Relaxed crystal structures

Cu2MgIn2S5 (Cm), relaxed in r2SCAN+rVV10:
{"group": "Cm", "cell": {"a": 20.417, "b": 3.94, "c": 5.487, "beta": 105.52}, "sites": [["Cu", "2a", 0, 0, 0], ["Cu", "2a", 0.1955, 0, 0.1987], ["Mg", "2a", 0.4039, 0, 0.4138], ["In", "2a", 0.596, 0, 0.6053], ["In", "2a", 0.7974, 0, 0.8155], ["S", "2a", 0.0983, 0, 0.3308], ["S", "2a", 0.2944, 0, 0.5316], ["S", "2a", 0.4984, 0, 0.7839], ["S", "2a", 0.6974, 0, 0.9843], ["S", "2a", 0.9041, 0, 0.1545]]}

Cu2MgIn2S5 (C2221), relaxed in r2SCAN+rVV10:
{"group": "C222_1", "cell": {"a": 27.754, "b": 5.542, "c": 5.525}, "sites": [["Cu", "4a", 0.8512, 0, 0], ["Cu", "4a", 0.4504, 0, 0], ["In", "4a", 0.0494, 0, 0], ["In", "4a", 0.648, 0, 0], ["Mg", "4a", 0.2501, 0, 0], ["S", "4b", 0, 0.7211, 0.25], ["S", "8c", 0.099, 0.2493, 0.2788], ["S", "8c", 0.1981, 0.7623, 0.2617]]}

Cu2HgIn2S5 (C2221), relaxed in r2SCAN+rVV10:
{"group": "C222_1", "cell": {"a": 28.308, "b": 5.557, "c": 5.544}, "sites": [["Cu", "4a", 0.8571, 0, 0], ["Cu", "4a", 0.452, 0, 0], ["In", "4a", 0.0485, 0, 0], ["In", "4a", 0.6464, 0, 0], ["Hg", "4a", 0.2505, 0, 0], ["S", "4b", 0, 0.7226, 0.25], ["S", "8c", 0.0965, 0.253, 0.2765], ["S", "8c", 0.1924, 0.7694, 0.267]]}
